Relaxed structures from a DFT study of a C vacancy near the interface of SiO2 on 4H-SiC(11-20)

They can include metastable forms and reference structures, such as a clean host or a free molecule. Learned potentials proposed many of the starting structures, and made any amorphous part.

A periodic cell (C79H4O57Si106, charge -2), relaxed in r2SCAN:
246
Lattice="10.6618 0 0 0 10.0772 0 0.455 0.5969 26.1351" pbc="T T T"
C 8.059 2.135 0.504
C 2.781 2.126 0.604
C 6.332 9.549 0.613
Si 2.722 0.203 0.702
Si 8.038 0.228 0.709
Si 4.528 5.232 0.735
C 4.49 7.12 0.684
Si 6.284 7.654 0.677
Si 0.979 2.699 0.778
Si 6.29 2.748 0.775
C 0.91 4.598 0.777
C 6.293 4.622 0.819
Si 9.884 5.389 0.792
C 9.998 7.255 0.755
C 1.012 9.574 0.866
Si 1.109 7.739 0.965
Si 8.99 2.754 2.127
Si 5.37 0.173 2.196
C 0.074 2.143 2.236
Si 3.678 2.715 2.206
C 3.651 4.601 2.245
C 7.224 7.125 2.217
C 8.922 9.677 2.184
C 5.435 2.061 2.26
C 8.986 4.634 2.254
Si 1.873 5.226 2.317
Si 7.219 5.244 2.312
Si 3.653 7.761 2.305
Si 9.003 7.795 2.253
C 3.579 9.658 2.271
Si 10.685 0.256 2.365
C 1.917 7.109 2.443
C 2.817 2.13 3.747
C 8.119 2.082 3.704
C 6.326 9.62 3.719
Si 8.108 0.179 3.751
Si 1.008 2.704 3.785
Si 6.347 2.681 3.785
C 1.003 4.583 3.82
C 6.333 4.574 3.813
Si 4.562 5.211 3.791
Si 9.884 5.201 3.801
C 4.589 7.107 3.788
C 9.85 7.064 3.778
Si 6.352 7.74 3.774
Si 2.718 0.234 3.909
Si 0.945 7.767 3.977
Si 0.445 10.009 4.788
C 9.045 9.592 5.225
Si 5.489 0.151 5.301
C 0.164 2.002 5.261
C 5.479 2.047 5.321
Si 9.066 2.635 5.262
Si 3.703 2.683 5.294
C 9.017 4.54 5.326
C 3.701 4.563 5.331
Si 1.919 5.176 5.349
Si 7.249 5.19 5.331
C 7.238 7.083 5.311
Si 3.695 7.72 5.331
Si 9.011 7.735 5.299
C 3.756 9.6 5.346
C 1.948 7.03 5.398
C 2.817 2.031 6.832
C 8.157 2.035 6.822
Si 1.022 2.615 6.802
Si 6.381 2.659 6.844
Si 9.925 5.179 6.839
C 9.926 7.078 6.84
Si 6.374 7.715 6.84
C 1.074 9.568 6.803
C 6.408 9.599 6.834
Si 2.813 10.205 6.839
Si 8.209 10.214 6.777
C 1.029 4.522 6.871
C 6.368 4.55 6.869
Si 4.594 5.191 6.854
C 4.603 7.082 6.86
Si 1.051 7.715 6.869
Si 0.171 10.204 8.306
C 0.148 2.024 8.385
C 5.483 2.036 8.392
Si 3.699 2.652 8.358
Si 9.042 2.653 8.356
C 3.707 4.542 8.393
C 9.039 4.546 8.387
Si 1.927 5.169 8.387
Si 7.267 5.182 8.385
C 1.938 7.061 8.415
C 7.272 7.076 8.383
Si 3.709 7.7 8.378
Si 9.05 7.703 8.364
C 3.723 9.586 8.394
C 9.052 9.586 8.358
Si 5.498 10.216 8.364
C 2.809 2.027 9.903
C 8.143 2.035 9.914
Si 1.031 2.65 9.92
Si 6.367 2.656 9.923
C 1.045 4.539 9.942
C 6.379 4.546 9.935
Si 4.601 5.174 9.917
Si 9.935 5.178 9.905
C 4.613 7.067 9.91
C 9.942 7.073 9.918
Si 1.053 7.702 9.921
Si 6.388 7.7 9.905
C 1.037 9.592 9.915
C 6.379 9.589 9.919
Si 2.815 10.209 9.906
Si 8.159 10.216 9.886
Si 3.686 2.648 11.424
Si 9.024 2.66 11.443
C 7.3 7.075 11.447
Si 3.723 7.683 11.425
Si 9.071 7.706 11.444
C 9.031 9.592 11.445
Si 5.467 10.221 11.444
Si 10.807 10.226 11.448
C 5.464 2.037 11.481
C 10.793 2.049 11.506
C 3.714 4.531 11.464
C 9.053 4.549 11.453
Si 1.946 5.178 11.466
Si 7.276 5.178 11.455
C 1.948 7.073 11.467
C 3.701 9.573 11.462
C 2.754 2.005 12.917
C 4.668 7.007 12.909
C 8.101 2.018 12.988
Si 6.348 2.659 13.03
C 6.396 4.542 13.022
Si 4.614 5.13 12.998
Si 9.967 5.202 12.959
C 9.972 7.084 13.003
Si 1.092 7.715 13.005
Si 6.403 7.71 12.95
C 1.019 9.591 13.006
C 6.327 9.601 12.99
Si 2.786 10.202 12.985
Si 8.107 10.197 12.97
Si 1.034 2.694 13.051
C 1.098 4.592 13.051
Si 3.583 2.565 14.435
Si 8.987 2.703 14.429
Si 3.875 7.651 14.401
C 9.053 4.584 14.476
Si 7.301 5.272 14.494
C 7.279 7.133 14.509
C 2.091 7.179 14.541
Si 9.039 7.675 14.52
C 3.74 9.493 14.486
C 9.007 9.53 14.46
Si 10.715 10.19 14.499
C 5.372 2.012 14.568
C 10.73 2.008 14.585
C 3.74 4.47 14.592
Si 2.005 5.296 14.595
Si 5.469 10.193 14.577
H 8.512 9.909 15.362
H 2.888 2.057 15.635
O 4.774 7.236 15.747
O 0.976 5.026 15.831
O 3.078 9.45 15.818
O 6.216 9.44 15.844
O 5.484 2.668 15.888
O 6.452 4.98 15.865
Si 10.03 5.287 15.907
O 9.717 6.898 15.855
O 0.577 9.448 15.863
O 8.45 2.318 15.954
O 0.338 2.397 16.005
Si 5.001 4.26 15.986
Si 6.311 7.792 15.977
Si 1.797 8.384 15.958
Si 9.676 2.782 16.936
O 9.608 4.403 17.217
O 4.368 4.607 17.423
O 6.941 7.465 17.448
O 1.653 7.601 17.359
O 9.635 2.053 18.346
Si 7.152 8.106 18.936
Si 4.547 4.315 18.993
Si 1.708 7.818 18.953
O 8.587 8.873 18.998
O 3.273 8.108 19.232
O 5.846 9.04 19.154
O 3.922 2.888 19.329
O 0.599 8.935 19.349
O 6.114 4.316 19.365
O 3.783 10.495 19.624
O 1.396 6.497 19.846
Si 9.298 2.129 19.921
O 3.776 5.413 19.872
Si 4.403 9.053 19.876
Si 9.813 9.222 20.025
O 7.752 2.47 20.191
O 7.177 7.077 20.175
Si 3.286 1.769 20.274
O 1.684 1.95 20.267
O 9.666 0.678 20.48
O 10.174 3.235 20.703
Si 6.848 3.708 20.678
Si 2.482 5.73 20.788
Si 0.987 2.986 21.302
O 1.79 4.388 21.338
O 7.702 4.878 21.368
O 9.724 8.419 21.41
O 4.571 8.672 21.433
Si 7.158 6.371 21.637
O 5.75 3.266 21.748
O 3.682 1.8 21.832
O 3.01 6.626 22.031
O 5.645 6.412 22.224
Si 4.381 7.41 22.436
Si 4.969 2.229 22.7
O 0.986 2.346 22.788
O 8.124 7.017 22.751
Si 8.98 8.385 22.848
O 5.883 0.949 22.976
O 7.951 9.598 23.1
Si 7.168 0.677 23.938
O 8.038 2.054 23.917
O 4.323 7.958 23.941
O 9.997 3.801 24.025
O 10.123 8.339 23.989
O 4.503 2.936 24.053
Si 0.828 3.19 24.169
O 2.206 4.065 24.318
O 7.558 4.591 24.434
Si 8.607 3.328 24.758
Si 3.602 3.7 25.151
Si 3.893 8.41 25.438
O 6.397 10.478 25.361
O 4.283 5.135 25.534
Si 7.726 5.82 25.521
O 7.383 7.44 25.464
Si 10.244 9.027 25.456
O 3.795 10.047 25.542
O 9.03 10.115 25.495
O 0.733 2.519 25.629
O 0.856 10.052 25.628
H 5.97 2.911 25.747
O 9.341 5.689 25.677
O 2.401 7.819 25.755
H 1.893 5.61 26.053

A periodic cell (C79H4O57Si106, charge -1, net moment 1 μB), relaxed in r2SCAN:
246
Lattice="10.6618 0 0 0 10.0772 0 0.455 0.5969 26.1351" pbc="T T T"
C 8.079 2.1 0.519
Si 2.752 0.145 0.641
C 2.802 2.073 0.595
C 1.034 9.507 0.64
C 6.365 9.517 0.621
Si 8.084 0.197 0.719
Si 4.545 5.189 0.731
C 4.52 7.077 0.673
C 10.024 7.215 0.722
Si 6.306 7.618 0.667
Si 0.995 2.615 0.785
Si 6.307 2.712 0.779
C 0.909 4.516 0.777
C 6.31 4.585 0.819
Si 9.9 5.344 0.78
Si 1.149 7.671 0.867
Si 9.016 2.707 2.134
Si 0.157 0.071 2.175
Si 5.377 0.147 2.2
Si 3.679 2.671 2.199
C 3.665 4.555 2.244
C 7.243 7.1 2.212
Si 9.02 7.766 2.222
C 8.988 9.645 2.21
C 0.107 2.02 2.27
C 5.441 2.034 2.27
C 9.009 4.603 2.259
Si 1.887 5.166 2.286
Si 7.234 5.216 2.306
Si 3.669 7.725 2.271
C 3.554 9.623 2.269
C 1.948 7.03 2.355
Si 8.151 0.188 3.749
C 8.13 2.083 3.722
C 6.354 9.616 3.729
C 2.791 2.107 3.756
Si 1.002 2.688 3.794
Si 6.347 2.678 3.788
C 0.998 4.567 3.813
C 6.34 4.572 3.815
Si 4.566 5.205 3.783
Si 9.892 5.202 3.796
C 4.595 7.104 3.778
C 9.864 7.08 3.763
Si 6.365 7.734 3.762
Si 0.949 7.785 3.77
Si 2.592 0.23 3.893
Si 0.382 0.168 5.257
Si 5.464 0.166 5.283
C 0.141 2.075 5.337
C 5.465 2.061 5.324
Si 3.686 2.697 5.298
Si 9.031 2.684 5.291
C 3.684 4.585 5.325
C 9.016 4.573 5.332
Si 1.904 5.22 5.325
Si 7.246 5.213 5.331
C 1.905 7.114 5.324
C 7.256 7.113 5.307
Si 3.682 7.737 5.306
Si 9.04 7.743 5.296
C 3.694 9.618 5.321
C 9.122 9.631 5.251
Si 8.194 0.174 6.807
C 2.807 2.064 6.847
C 8.141 2.065 6.839
C 4.589 7.108 6.844
C 9.922 7.11 6.847
Si 6.368 7.735 6.834
C 6.395 9.622 6.822
Si 2.826 0.165 6.864
Si 1.027 2.693 6.861
Si 6.361 2.685 6.852
C 1.03 4.583 6.874
C 6.359 4.578 6.868
Si 4.582 5.215 6.852
Si 9.917 5.212 6.852
Si 1.042 7.734 6.859
C 1.061 9.613 6.906
C 5.475 2.065 8.4
C 10.802 2.069 8.415
Si 3.695 2.687 8.377
Si 9.028 2.691 8.38
C 3.701 4.576 8.397
C 9.031 4.581 8.393
Si 1.926 5.212 8.4
Si 7.255 5.211 8.392
C 1.933 7.105 8.403
C 7.261 7.107 8.38
Si 3.709 7.729 8.378
Si 9.039 7.732 8.377
C 3.722 9.616 8.401
C 9.038 9.62 8.38
Si 5.497 10.248 8.374
Si 0.151 10.251 8.399
C 2.802 2.06 9.914
C 8.135 2.068 9.928
Si 6.359 2.689 9.938
C 1.041 4.579 9.949
C 6.372 4.578 9.94
Si 4.596 5.205 9.927
Si 9.928 5.211 9.92
C 4.605 7.099 9.909
C 9.935 7.107 9.922
Si 1.047 7.734 9.931
Si 6.381 7.729 9.912
C 6.369 9.619 9.926
Si 2.813 10.244 9.926
Si 8.144 10.249 9.913
Si 1.027 2.692 9.952
C 1.033 9.625 9.952
Si 3.681 2.681 11.44
C 7.293 7.106 11.448
Si 3.718 7.714 11.433
C 5.458 2.068 11.489
C 10.787 2.083 11.523
Si 9.017 2.693 11.463
C 3.708 4.563 11.469
C 9.047 4.581 11.461
Si 1.941 5.212 11.48
Si 7.269 5.209 11.466
C 1.942 7.106 11.468
Si 9.064 7.737 11.458
C 3.695 9.604 11.471
C 9.024 9.624 11.46
Si 5.46 10.252 11.459
Si 10.8 10.259 11.483
C 2.748 2.036 12.926
C 4.661 7.037 12.909
C 8.097 2.049 13.001
Si 6.343 2.689 13.043
C 6.39 4.572 13.027
Si 4.609 5.16 13.009
Si 9.961 5.232 12.973
C 9.965 7.115 13.01
Si 1.085 7.745 13.016
Si 6.396 7.74 12.956
C 1.012 9.621 13.026
C 6.32 9.631 12.997
Si 2.779 10.233 13
Si 8.099 10.228 12.99
Si 1.03 2.726 13.07
C 1.092 4.623 13.058
Si 3.579 2.594 14.448
Si 8.984 2.732 14.447
Si 3.866 7.68 14.404
C 9.047 4.612 14.486
Si 7.296 5.3 14.503
C 2.084 7.207 14.542
C 7.272 7.16 14.508
Si 9.032 7.703 14.532
C 3.733 9.522 14.494
C 9 9.559 14.476
Si 10.71 10.218 14.523
C 5.367 2.04 14.576
C 10.728 2.038 14.599
C 3.735 4.499 14.598
Si 2.001 5.326 14.606
Si 5.462 10.221 14.588
H 8.505 9.935 15.379
H 2.882 2.083 15.644
O 4.765 7.259 15.743
O 0.97 5.054 15.837
O 3.072 9.474 15.824
O 6.21 9.463 15.848
O 5.478 2.694 15.893
O 6.444 5.007 15.87
Si 10.024 5.313 15.922
O 9.71 6.924 15.862
O 0.571 9.47 15.88
O 8.451 2.343 15.969
O 0.339 2.428 16.013
Si 4.994 4.287 15.997
Si 6.302 7.814 15.975
Si 1.791 8.406 15.969
Si 9.68 2.805 16.953
O 9.605 4.427 17.229
O 4.352 4.62 17.43
O 6.936 7.469 17.433
O 1.652 7.601 17.355
O 9.658 2.063 18.353
Si 7.145 8.105 18.921
Si 4.531 4.283 18.992
Si 1.708 7.788 18.955
O 8.583 8.865 18.976
O 5.837 9.039 19.144
O 3.279 8.051 19.233
O 3.934 2.834 19.293
O 6.099 4.29 19.356
O 0.601 8.907 19.356
O 3.728 10.446 19.622
O 1.381 6.462 19.833
Si 9.297 2.104 19.925
O 3.746 5.347 19.895
Si 4.393 9.024 19.867
Si 9.806 9.196 20.009
O 7.168 7.056 20.14
O 7.744 2.431 20.167
Si 3.275 1.743 20.255
O 1.678 1.958 20.258
O 9.669 0.65 20.473
O 10.151 3.202 20.738
Si 6.848 3.674 20.656
Si 2.454 5.701 20.796
Si 0.975 2.964 21.315
O 7.711 4.847 21.331
O 1.75 4.38 21.379
O 9.683 8.379 21.385
O 4.582 8.643 21.422
Si 7.135 6.328 21.588
O 5.768 3.234 21.747
O 3.686 1.783 21.812
O 2.986 6.618 22.024
O 5.612 6.334 22.149
Si 4.384 7.364 22.399
Si 4.971 2.202 22.683
O 8.056 6.99 22.73
O 0.994 2.295 22.793
Si 8.94 8.336 22.817
O 5.876 0.919 22.983
O 7.954 9.573 23.116
Si 7.166 0.656 23.929
O 8.053 2.018 23.922
O 4.401 7.89 23.917
O 4.513 2.902 24.047
O 10.017 3.758 24.046
O 10.075 8.236 23.957
Si 0.838 3.126 24.175
O 2.208 4.012 24.335
O 7.568 4.55 24.435
Si 8.62 3.292 24.757
Si 3.614 3.66 25.143
Si 3.943 8.343 25.396
Si 10.275 8.965 25.383
O 0.956 9.918 25.387
O 6.446 10.461 25.377
O 4.296 5.09 25.538
Si 7.739 5.782 25.513
O 7.41 7.404 25.465
O 3.874 9.981 25.514
O 9.111 10.09 25.529
O 0.741 2.443 25.637
O 9.35 5.637 25.679
O 2.457 7.719 25.687
H 5.989 2.869 25.751
H 1.895 5.507 26.044

A periodic cell (C79H4O57Si106, charge -1, net moment 1 μB), relaxed in r2SCAN:
246
Lattice="10.6618 0 0 0 10.0772 0 0.455 0.5969 26.1351" pbc="T T T"
C 8.115 2.136 0.522
Si 2.829 0.157 0.576
C 2.83 2.092 0.564
C 1.101 9.549 0.643
C 6.473 9.535 0.641
Si 8.191 0.231 0.746
Si 1.03 2.683 0.749
Si 4.585 5.197 0.729
C 4.584 7.083 0.662
C 10.075 7.251 0.736
Si 6.374 7.641 0.678
Si 6.336 2.733 0.774
C 0.952 4.57 0.763
C 6.351 4.609 0.825
Si 9.939 5.386 0.788
Si 1.199 7.708 0.896
Si 9.028 2.767 2.131
C 3.682 9.609 2.148
Si 5.447 0.152 2.17
Si 0.317 0.271 2.164
C 0.114 2.137 2.225
Si 3.679 2.653 2.188
C 3.686 4.551 2.241
C 7.306 7.134 2.233
Si 3.732 7.726 2.246
Si 9.102 7.812 2.25
C 5.458 2.042 2.254
C 9.041 4.659 2.274
Si 1.916 5.188 2.295
Si 7.265 5.248 2.317
C 9.132 9.694 2.268
C 1.994 7.059 2.386
Si 2.485 10.143 3.576
C 2.746 2.021 3.72
C 8.139 2.102 3.715
C 6.371 9.624 3.721
Si 8.163 0.207 3.762
Si 1 2.692 3.785
Si 6.35 2.683 3.778
C 1.022 4.575 3.824
C 6.355 4.577 3.813
Si 4.578 5.198 3.783
Si 9.936 5.248 3.812
C 4.619 7.101 3.777
C 9.964 7.164 3.799
Si 6.388 7.742 3.767
Si 1.125 7.801 3.914
Si 5.406 0.159 5.248
C 3.602 9.603 5.241
C 0.122 2.053 5.326
C 5.449 2.051 5.303
Si 3.658 2.643 5.267
Si 9.021 2.695 5.29
C 3.687 4.546 5.312
C 9.025 4.59 5.33
Si 7.246 5.21 5.334
C 7.261 7.105 5.314
Si 3.695 7.727 5.311
Si 9.035 7.745 5.32
C 9.005 9.626 5.318
Si 0.163 10.191 5.329
Si 1.919 5.185 5.351
C 1.949 7.052 5.407
Si 8.109 0.172 6.836
C 2.784 2.045 6.833
C 8.115 2.066 6.836
Si 6.335 2.676 6.843
Si 4.573 5.193 6.845
C 4.588 7.09 6.847
Si 6.354 7.725 6.84
C 6.32 9.613 6.82
Si 2.781 10.224 6.818
Si 1.006 2.669 6.859
C 1.018 4.556 6.884
C 6.35 4.567 6.865
Si 9.911 5.205 6.863
C 9.916 7.102 6.865
Si 1.035 7.716 6.891
C 1.014 9.6 6.914
C 5.45 2.054 8.393
C 10.776 2.054 8.414
Si 3.67 2.671 8.366
Si 9.004 2.683 8.381
C 3.685 4.561 8.393
C 9.015 4.572 8.398
Si 1.91 5.194 8.408
Si 7.239 5.201 8.393
C 1.917 7.088 8.426
C 7.245 7.097 8.385
Si 3.692 7.714 8.376
Si 9.018 7.724 8.389
C 3.674 9.602 8.379
C 8.995 9.612 8.389
Si 5.445 10.235 8.369
Si 10.776 10.239 8.409
C 2.778 2.047 9.907
C 8.11 2.057 9.93
Si 6.334 2.677 9.934
C 6.352 4.567 9.938
Si 4.576 5.193 9.925
Si 9.909 5.2 9.925
C 4.585 7.087 9.909
C 9.914 7.096 9.931
Si 1.025 7.721 9.944
Si 6.358 7.719 9.914
C 6.334 9.609 9.922
Si 2.779 10.23 9.915
Si 8.11 10.239 9.921
Si 1.003 2.678 9.951
C 1.021 4.566 9.954
C 0.999 9.611 9.959
Si 3.658 2.669 11.435
C 7.271 7.095 11.45
Si 3.696 7.703 11.433
C 5.435 2.057 11.486
C 10.763 2.071 11.522
Si 8.993 2.682 11.465
C 3.688 4.552 11.468
C 9.025 4.57 11.465
Si 1.921 5.199 11.484
Si 7.248 5.198 11.466
C 1.921 7.093 11.477
Si 9.041 7.727 11.464
C 3.667 9.593 11.463
C 8.995 9.614 11.466
Si 5.432 10.241 11.456
Si 10.772 10.248 11.489
C 2.726 2.025 12.922
C 4.639 7.026 12.911
C 8.073 2.038 13.004
Si 6.32 2.678 13.041
C 6.369 4.561 13.027
Si 4.587 5.149 13.009
Si 9.94 5.222 12.977
C 9.944 7.104 13.015
Si 1.064 7.734 13.023
Si 6.374 7.73 12.957
C 0.989 9.61 13.03
C 6.295 9.62 12.996
Si 2.755 10.222 12.995
Si 8.073 10.218 12.995
Si 1.008 2.715 13.068
C 1.071 4.612 13.062
Si 3.556 2.584 14.445
Si 8.963 2.722 14.449
Si 3.847 7.671 14.408
C 9.026 4.602 14.49
Si 7.275 5.291 14.504
C 2.065 7.197 14.547
C 7.251 7.151 14.509
Si 9.01 7.694 14.536
C 3.711 9.512 14.49
C 8.977 9.549 14.48
Si 10.687 10.208 14.526
C 5.344 2.03 14.572
C 10.708 2.027 14.595
C 3.714 4.488 14.6
Si 1.98 5.316 14.61
Si 5.438 10.212 14.585
H 8.484 9.925 15.384
H 2.861 2.073 15.642
O 4.748 7.254 15.748
O 0.95 5.048 15.842
O 3.047 9.473 15.818
O 6.188 9.458 15.846
O 5.463 2.684 15.888
O 6.424 4.999 15.871
Si 10.003 5.304 15.925
O 9.688 6.915 15.867
O 0.547 9.459 15.884
O 8.439 2.33 15.975
O 0.328 2.424 16.004
Si 4.977 4.274 15.997
Si 6.286 7.81 15.978
Si 1.773 8.4 15.97
Si 9.673 2.795 16.951
O 9.589 4.414 17.232
O 4.345 4.603 17.436
O 6.936 7.476 17.433
O 1.65 7.599 17.359
O 9.678 2.047 18.348
Si 7.161 8.113 18.919
Si 4.552 4.276 18.996
Si 1.723 7.79 18.957
O 8.603 8.869 18.976
O 5.854 9.048 19.147
O 3.301 8.035 19.226
O 4.002 2.811 19.307
O 6.121 4.321 19.357
O 0.623 8.916 19.362
O 3.717 10.428 19.625
O 1.391 6.468 19.84
Si 9.315 2.104 19.919
O 3.746 5.327 19.895
Si 4.407 9.017 19.864
Si 9.826 9.2 20.013
O 7.764 2.448 20.148
O 7.193 7.068 20.142
Si 3.308 1.737 20.264
O 1.715 1.98 20.258
O 9.682 0.653 20.479
Si 6.875 3.691 20.648
O 10.173 3.202 20.728
Si 2.464 5.704 20.798
Si 0.994 2.973 21.312
O 7.744 4.858 21.329
O 1.752 4.394 21.394
O 9.712 8.385 21.392
O 4.603 8.638 21.42
Si 7.166 6.339 21.588
O 5.801 3.234 21.737
O 3.729 1.763 21.818
O 3.009 6.618 22.022
O 5.64 6.328 22.138
Si 4.411 7.355 22.393
Si 5.011 2.206 22.683
O 8.077 7.012 22.735
O 1.017 2.305 22.79
Si 8.976 8.35 22.829
O 5.924 0.935 23.01
O 8.01 9.599 23.136
Si 7.226 0.686 23.944
O 8.106 2.052 23.917
O 4.434 7.865 23.914
O 4.549 2.929 24.031
O 10.053 3.803 24.029
O 10.116 8.251 23.97
Si 0.869 3.159 24.159
O 2.242 4.04 24.32
O 7.609 4.583 24.438
Si 8.665 3.327 24.754
Si 3.651 3.687 25.126
Si 3.997 8.352 25.387
Si 10.335 8.988 25.39
O 1.024 9.927 25.397
O 3.923 9.993 25.431
O 6.538 10.502 25.408
O 4.336 5.113 25.529
Si 7.783 5.808 25.521
O 7.475 7.433 25.473
O 9.203 10.144 25.539
O 0.764 2.484 25.623
H 6.024 2.91 25.736
O 9.394 5.662 25.689
O 2.513 7.746 25.725
H 1.935 5.59 26.043

A periodic cell (C79H4O57Si106), relaxed in r2SCAN:
246
Lattice="10.6618 0 0 0 10.0772 0 0.455 0.5969 26.1351" pbc="T T T"
C 8.15 2.099 0.544
C 4.633 6.992 0.607
Si 1.149 7.478 0.602
Si 6.415 7.582 0.627
C 6.576 9.47 0.564
Si 8.259 0.207 0.708
C 2.774 1.91 0.681
Si 4.611 5.097 0.701
Si 0.981 2.479 0.809
Si 6.371 2.687 0.772
C 0.903 4.383 0.761
C 6.377 4.553 0.805
Si 9.903 5.238 0.805
C 10.01 7.082 0.753
Si 2.772 10.058 0.939
Si 5.628 0.119 2.132
C 2.046 6.952 2.132
Si 3.715 2.604 2.202
Si 9.005 2.73 2.187
C 3.715 4.486 2.223
Si 1.942 5.086 2.197
C 7.288 7.094 2.22
Si 3.81 7.642 2.185
Si 9.067 7.755 2.23
C 3.971 9.533 2.207
C 5.5 2.005 2.254
C 9.018 4.604 2.303
Si 7.254 5.213 2.308
C 9.027 9.644 2.29
C 0.08 2.066 2.351
C 1.501 9.495 2.628
Si 10.647 0.292 2.866
Si 1.14 7.754 3.531
Si 2.93 0.143 3.619
Si 8.093 0.184 3.811
C 2.799 2.04 3.755
C 8.124 2.082 3.754
Si 1.024 2.729 3.824
Si 6.351 2.681 3.789
C 1.045 4.603 3.781
C 6.353 4.567 3.81
Si 4.584 5.176 3.772
Si 9.937 5.254 3.798
C 4.625 7.064 3.753
C 9.977 7.181 3.756
Si 6.388 7.726 3.753
C 6.376 9.606 3.756
C 1.917 7.191 5.213
Si 5.444 0.185 5.277
Si 10.638 0.303 5.288
C 5.452 2.078 5.318
Si 3.676 2.7 5.296
Si 8.995 2.755 5.309
C 3.678 4.595 5.306
C 9.018 4.638 5.321
Si 7.239 5.238 5.327
Si 1.917 5.269 5.29
C 7.263 7.127 5.297
Si 3.705 7.743 5.264
Si 9.038 7.775 5.305
C 3.659 9.626 5.256
C 0.103 2.177 5.369
C 8.924 9.651 5.37
Si 2.767 0.208 6.795
C 2.779 2.101 6.831
C 8.105 2.108 6.847
C 1.029 4.65 6.846
Si 4.57 5.237 6.84
C 4.573 7.131 6.815
C 9.914 7.151 6.837
Si 1.019 7.787 6.78
Si 6.35 7.759 6.828
C 6.302 9.646 6.842
C 0.988 9.674 6.768
Si 8.069 0.209 6.871
Si 6.332 2.721 6.856
Si 1.011 2.761 6.875
C 6.345 4.609 6.857
Si 9.909 5.261 6.853
C 1.905 7.162 8.342
Si 3.682 7.769 8.348
Si 5.424 0.206 8.375
Si 10.771 0.222 8.354
C 5.441 2.102 8.393
C 10.777 2.118 8.404
Si 3.666 2.725 8.372
Si 9 2.735 8.385
C 3.679 4.616 8.38
C 9.015 4.623 8.383
Si 7.237 5.248 8.387
Si 1.91 5.267 8.382
C 7.242 7.143 8.367
Si 9.018 7.774 8.373
C 3.65 9.656 8.353
C 8.994 9.663 8.384
C 2.775 2.1 9.902
C 8.107 2.108 9.925
Si 1.003 2.735 9.948
Si 6.331 2.727 9.935
C 1.022 4.625 9.927
C 6.35 4.617 9.927
Si 4.574 5.246 9.916
Si 9.908 5.253 9.915
C 4.577 7.14 9.881
C 9.912 7.148 9.907
Si 1.02 7.776 9.897
Si 6.354 7.769 9.902
C 0.993 9.666 9.903
C 6.326 9.658 9.912
Si 2.771 10.284 9.901
Si 8.107 10.29 9.92
Si 3.657 2.721 11.433
C 9.025 4.622 11.45
C 1.917 7.148 11.435
C 7.268 7.145 11.432
Si 3.692 7.754 11.414
Si 9.04 7.777 11.449
C 3.662 9.645 11.444
C 5.433 2.107 11.48
C 10.763 2.123 11.51
Si 8.992 2.734 11.462
C 3.686 4.604 11.456
Si 7.247 5.248 11.458
Si 1.92 5.253 11.466
C 8.992 9.663 11.453
Si 5.428 10.291 11.452
Si 10.768 10.3 11.461
C 2.726 2.075 12.916
C 4.638 7.076 12.89
Si 6.373 7.778 12.946
C 8.075 2.088 12.996
Si 6.32 2.727 13.038
C 6.368 4.61 13.016
C 1.072 4.662 13.042
Si 4.587 5.199 13.003
Si 9.94 5.271 12.966
C 9.943 7.154 12.995
Si 1.062 7.784 12.996
C 0.986 9.66 12.999
C 6.293 9.669 12.985
Si 2.753 10.272 12.984
Si 8.072 10.268 12.987
Si 1.008 2.765 13.065
Si 3.558 2.632 14.442
Si 8.963 2.77 14.447
Si 3.849 7.717 14.392
C 9.027 4.649 14.476
Si 7.276 5.339 14.494
C 2.065 7.243 14.52
C 7.252 7.199 14.495
Si 9.012 7.741 14.523
C 3.709 9.558 14.478
C 8.977 9.597 14.467
Si 10.688 10.253 14.513
C 5.346 2.077 14.567
C 10.709 2.074 14.595
C 3.716 4.537 14.596
Si 1.982 5.364 14.594
Si 5.437 10.258 14.581
H 8.487 9.972 15.374
H 2.859 2.117 15.635
O 4.751 7.296 15.729
O 0.95 5.09 15.821
O 9.694 6.963 15.848
O 3.049 9.508 15.807
O 6.188 9.5 15.837
O 5.461 2.728 15.882
O 6.426 5.044 15.86
Si 10.005 5.351 15.912
O 0.552 9.492 15.863
O 8.433 2.383 15.969
O 0.32 2.462 16.008
Si 4.981 4.32 16
Si 6.288 7.853 15.97
Si 1.775 8.432 15.958
Si 9.663 2.845 16.954
O 9.589 4.468 17.22
O 1.664 7.612 17.338
O 6.944 7.514 17.422
O 4.374 4.632 17.455
O 9.645 2.115 18.36
Si 1.767 7.757 18.942
Si 7.182 8.132 18.916
Si 4.572 4.234 19.002
O 8.641 8.856 18.985
O 5.879 9.081 19.143
O 4.074 2.732 19.24
O 3.361 7.962 19.186
O 6.133 4.291 19.397
O 0.676 8.89 19.362
O 3.633 10.371 19.592
O 1.434 6.44 19.838
Si 4.414 9.002 19.824
Si 9.32 2.108 19.94
O 3.737 5.212 19.954
Si 9.879 9.191 20.005
O 7.203 7.079 20.139
Si 3.318 1.715 20.213
O 1.744 2.053 20.231
O 7.768 2.416 20.229
O 9.735 0.65 20.447
Si 6.88 3.674 20.697
O 10.176 3.19 20.775
Si 2.472 5.675 20.836
Si 1.005 2.969 21.34
O 7.757 4.856 21.34
O 9.786 8.395 21.401
O 4.612 8.647 21.385
O 1.722 4.41 21.494
Si 7.203 6.347 21.584
O 3.762 1.732 21.765
O 5.816 3.247 21.821
O 3.05 6.614 22.032
O 5.688 6.366 22.169
Si 4.442 7.382 22.374
Si 5.023 2.139 22.669
O 8.157 6.985 22.721
O 1.039 2.205 22.784
Si 9.053 8.323 22.832
O 5.956 0.861 22.932
O 8.072 9.555 23.161
Si 7.225 0.629 23.902
O 4.483 7.97 23.879
O 8.099 1.991 23.953
O 10.186 8.235 23.991
O 4.54 2.7 24.095
O 10.102 3.671 24.088
Si 0.888 2.97 24.203
O 2.255 3.843 24.396
O 7.622 4.51 24.415
Si 8.681 3.265 24.768
Si 3.652 3.467 25.187
O 7.539 7.365 25.446
Si 3.98 8.222 25.382
O 6.52 10.402 25.36
Si 7.804 5.736 25.49
Si 10.362 8.889 25.457
O 9.418 10.194 25.532
O 4.348 4.899 25.575
O 2.563 7.409 25.564
O 0.782 2.24 25.661
H 6.069 2.824 25.743
O 9.404 5.526 25.674
O 3.662 9.808 25.718
O 1.182 9.468 25.881
H 1.852 5.34 25.991
